Relaxed surfaces of La4Ga2O (I4/mmm)

Miller indices refer to the conventional cell with roughly a = 4.9 Å, c = 16.4 Å. A slab's termination, or an adsorbate's site, needn't be the most stable one. Unless it was free, the lattice is the bulk crystal's, which may come from another functional.

A (112) slab (12 Ga, 24 La and 6 O atoms), relaxed in RPBE:
42
Lattice="9.065 0 0 0 13.8793 0 0 0 25.2567" pbc="T T F"
O 0.547 13.86 8.35
Ga 1.988 3.695 9.028
Ga 1.973 10.191 9.068
La 8.409 1.788 9.172
La 8.388 12.088 9.233
La 2.613 13.857 9.2
La 8.251 5.203 9.275
La 8.243 8.692 9.349
La 2.704 6.948 9.412
La 4.919 3.445 10.058
La 4.899 10.419 10.087
Ga 5.75 13.872 10.183
Ga 5.689 6.945 10.271
O 7.752 3.527 10.892
O 7.76 10.355 10.998
Ga 0.659 6.94 11.843
Ga 0.714 -0.001 11.885
La 1.396 3.461 12.052
La 1.354 10.422 12.091
La 7.082 1.744 12.532
La 7.073 5.205 12.628
La 7.073 12.144 12.628
La 7.063 8.665 12.725
La 3.685 6.949 13.205
La 3.727 13.866 13.165
Ga 4.422 3.47 13.414
Ga 4.366 10.411 13.372
O 6.386 0.054 14.258
O 6.394 6.883 14.365
Ga 8.457 3.465 14.986
Ga 8.396 10.417 15.073
La 0.162 6.965 15.198
La 0.181 13.87 15.169
La 2.376 3.462 15.844
La 5.902 1.718 15.907
La 5.895 5.207 15.982
La 5.757 12.201 16.024
La 5.736 8.621 16.085
La 2.467 10.432 16.057
Ga 3.107 0.219 16.189
Ga 3.092 6.714 16.228
O 4.533 10.429 16.907
